Relaxed surfaces of Rb3Cr7O12 (C2/m)

Miller indices refer to the conventional cell with roughly a = 17.7 Å, b = 3.0 Å, c = 9.9 Å, beta = 95.5°. A slab's termination, or an adsorbate's site, needn't be the most stable one. Unless it was free, the lattice is the bulk crystal's, which may come from another functional.

A (001) slab with H added as an adsorbate (14 Cr, 1 H, 24 O and 6 Rb atoms, net moment 19 μB), relaxed in r2SCAN with the first 29 atoms held:
45
Lattice="6.0248 0 0 -1.5062 8.8419 0 0 0 25.7063" pbc="T T F"
Rb 4.521 8.747 6.46
O -0.004 6.973 7.635
O 3.016 6.975 7.635
O 0.003 4.408 7.658
O 3.01 4.413 7.665
Cr 1.506 5.605 7.813
Cr 4.519 5.569 7.839
Rb 1.512 2.404 8.9
Rb 4.511 2.385 8.907
Cr 0.008 7.538 9.466
Cr 3.004 7.537 9.467
O 4.518 8.775 9.519
O 1.506 8.774 9.582
O 1.506 6.055 9.722
O 4.519 6.053 9.731
O 0 3.628 10.91
O 3.013 3.629 10.908
Cr -0.001 5.565 11.11
Cr 3.013 5.565 11.109
O -0.002 7.548 11.478
O 3.015 7.548 11.477
Cr 0 0.003 11.594
Cr 1.506 8.839 11.613
O 1.508 1.294 11.729
O 4.516 1.294 11.729
Cr 1.507 3.277 12.097
Cr 4.518 3.277 12.097
O 1.507 5.214 12.297
O 4.518 5.213 12.298
O -0.006 2.801 13.482
O 3.017 2.807 13.473
O -0.001 0.081 13.63
O 3.014 0.078 13.694
Cr 1.5 1.327 13.728
Cr 4.525 1.347 13.746
Rb 0.007 6.475 14.248
Rb 3.013 6.496 14.234
Cr 2.947 3.219 15.542
O 1.513 1.827 15.598
O 4.511 1.892 15.599
Cr 0.063 3.177 15.562
O 4.524 4.573 15.747
O 1.493 4.385 15.841
H 4.527 4.81 16.679
Rb 3.067 0.099 16.781

A (001) slab with H added as an adsorbate (14 Cr, 1 H, 24 O and 6 Rb atoms, net moment 17 μB), relaxed in r2SCAN with the first 29 atoms held:
45
Lattice="6.0248 0 0 -1.5062 8.8419 0 0 0 25.7063" pbc="T T F"
Rb 4.521 8.747 6.46
O -0.004 6.973 7.635
O 3.016 6.975 7.635
O 0.003 4.408 7.658
O 3.01 4.413 7.665
Cr 1.506 5.605 7.813
Cr 4.519 5.569 7.839
Rb 1.512 2.404 8.9
Rb 4.511 2.385 8.907
Cr 0.008 7.538 9.466
Cr 3.004 7.537 9.467
O 4.518 8.775 9.519
O 1.506 8.774 9.582
O 1.506 6.055 9.722
O 4.519 6.053 9.731
O 0 3.628 10.91
O 3.013 3.629 10.908
Cr -0.001 5.565 11.11
Cr 3.013 5.565 11.109
O -0.002 7.548 11.478
O 3.015 7.548 11.477
Cr 0 0.003 11.594
Cr 1.506 8.839 11.613
O 1.508 1.294 11.729
O 4.516 1.294 11.729
Cr 1.507 3.277 12.097
Cr 4.518 3.277 12.097
O 1.507 5.214 12.297
O 4.518 5.213 12.298
O 0.002 2.779 13.477
O 3.012 2.79 13.473
O -0.004 0.072 13.617
O 3.014 0.064 13.668
Cr 1.514 1.306 13.735
Cr 4.507 1.305 13.733
Rb -0.009 6.537 14.307
Rb 3.013 6.454 14.32
Cr -0.024 3.254 15.332
O 1.452 4.367 15.541
O 4.558 4.403 15.495
O 1.488 1.869 15.562
O 4.526 1.895 15.567
Cr 2.991 3.242 15.58
Rb 3.012 0.498 17.232
H 3.011 3.194 17.241

A (001) slab (14 Cr, 24 O and 6 Rb atoms, net moment 18 μB), relaxed in r2SCAN with the first 29 atoms held:
44
Lattice="6.0248 0 0 -1.5062 8.8419 0 0 0 25.7063" pbc="T T F"
Rb 4.521 8.747 6.46
O -0.004 6.973 7.635
O 3.016 6.975 7.635
O 0.003 4.408 7.658
O 3.01 4.413 7.665
Cr 1.506 5.605 7.813
Cr 4.519 5.569 7.839
Rb 1.512 2.404 8.9
Rb 4.511 2.385 8.907
Cr 0.008 7.538 9.466
Cr 3.004 7.537 9.467
O 4.518 8.775 9.519
O 1.506 8.774 9.582
O 1.506 6.055 9.722
O 4.519 6.053 9.731
O 0 3.628 10.91
O 3.013 3.629 10.908
Cr -0.001 5.565 11.11
Cr 3.013 5.565 11.109
O -0.002 7.548 11.478
O 3.015 7.548 11.477
Cr 0 0.003 11.594
Cr 1.506 8.839 11.613
O 1.508 1.294 11.729
O 4.516 1.294 11.729
Cr 1.507 3.277 12.097
Cr 4.518 3.277 12.097
O 1.507 5.214 12.297
O 4.518 5.213 12.298
O 0 2.786 13.485
O 3.011 2.79 13.475
O -0.001 0.068 13.625
O 3.012 0.067 13.69
Cr 1.498 1.303 13.74
Cr 4.525 1.304 13.74
Rb -0.006 6.437 14.309
Rb 3.02 6.456 14.298
Cr 0 3.237 15.394
Cr 3.013 3.274 15.369
O 4.522 4.429 15.542
O 1.511 1.869 15.571
O 4.514 1.868 15.571
O 1.504 4.433 15.551
Rb 3.011 0.097 16.748

A (001) slab (14 Cr, 24 O and 6 Rb atoms, net moment 18 μB), relaxed in HSE06+D4 with the first 29 atoms held:
44
Lattice="6.0248 0 0 -1.5062 8.8419 0 0 0 25.7063" pbc="T T F"
Rb 4.521 8.747 6.46
O -0.004 6.973 7.635
O 3.016 6.975 7.635
O 0.003 4.408 7.658
O 3.01 4.413 7.665
Cr 1.506 5.605 7.813
Cr 4.519 5.569 7.839
Rb 1.512 2.404 8.9
Rb 4.511 2.385 8.907
Cr 0.008 7.538 9.466
Cr 3.004 7.537 9.467
O 4.518 8.775 9.519
O 1.506 8.774 9.582
O 1.506 6.055 9.722
O 4.519 6.053 9.731
O 0 3.628 10.91
O 3.013 3.629 10.908
Cr -0.001 5.565 11.11
Cr 3.013 5.565 11.109
O -0.002 7.548 11.478
O 3.015 7.548 11.477
Cr 0 0.003 11.594
Cr 1.506 8.839 11.613
O 1.508 1.294 11.729
O 4.516 1.294 11.729
Cr 1.507 3.277 12.097
Cr 4.518 3.277 12.097
O 1.507 5.214 12.297
O 4.518 5.213 12.298
O 0 2.767 13.47
O 3.012 2.772 13.458
O 0 0.066 13.606
O 3.013 0.065 13.668
Cr 1.497 1.287 13.728
Cr 4.528 1.288 13.728
Rb -0.008 6.425 14.303
Rb 3.022 6.447 14.293
Cr 3.012 3.269 15.34
Cr 0 3.23 15.37
O 1.514 1.87 15.547
O 4.511 1.869 15.547
O 1.502 4.421 15.513
O 4.523 4.416 15.506
Rb 3.01 0.101 16.703

A (001) slab with H added as an adsorbate (14 Cr, 1 H, 24 O and 6 Rb atoms, net moment 19 μB), relaxed in HSE06+D4 with the first 29 atoms held:
45
Lattice="6.0248 0 0 -1.5062 8.8419 0 0 0 25.7063" pbc="T T F"
Rb 4.521 8.747 6.46
O -0.004 6.973 7.635
O 3.016 6.975 7.635
O 0.003 4.408 7.658
O 3.01 4.413 7.665
Cr 1.506 5.605 7.813
Cr 4.519 5.569 7.839
Rb 1.512 2.404 8.9
Rb 4.511 2.385 8.907
Cr 0.008 7.538 9.466
Cr 3.004 7.537 9.467
O 4.518 8.775 9.519
O 1.506 8.774 9.582
O 1.506 6.055 9.722
O 4.519 6.053 9.731
O 0 3.628 10.91
O 3.013 3.629 10.908
Cr -0.001 5.565 11.11
Cr 3.013 5.565 11.109
O -0.002 7.548 11.478
O 3.015 7.548 11.477
Cr 0 0.003 11.594
Cr 1.506 8.839 11.613
O 1.508 1.294 11.729
O 4.516 1.294 11.729
Cr 1.507 3.277 12.097
Cr 4.518 3.277 12.097
O 1.507 5.214 12.297
O 4.518 5.213 12.298
O 3.014 2.776 13.409
O -0.007 2.787 13.496
O 0.003 0.083 13.608
O 3.02 0.068 13.675
Cr 1.522 1.309 13.718
Cr 4.52 1.327 13.737
Rb -0.019 6.533 14.217
Rb 2.989 6.378 14.268
Cr 0.105 3.172 15.418
O 1.505 1.825 15.572
O 4.564 1.885 15.578
Cr 2.992 3.205 15.67
O 1.415 4.409 15.775
O 4.583 4.542 15.751
Rb 3.082 0.088 16.71
H 4.734 4.836 16.652
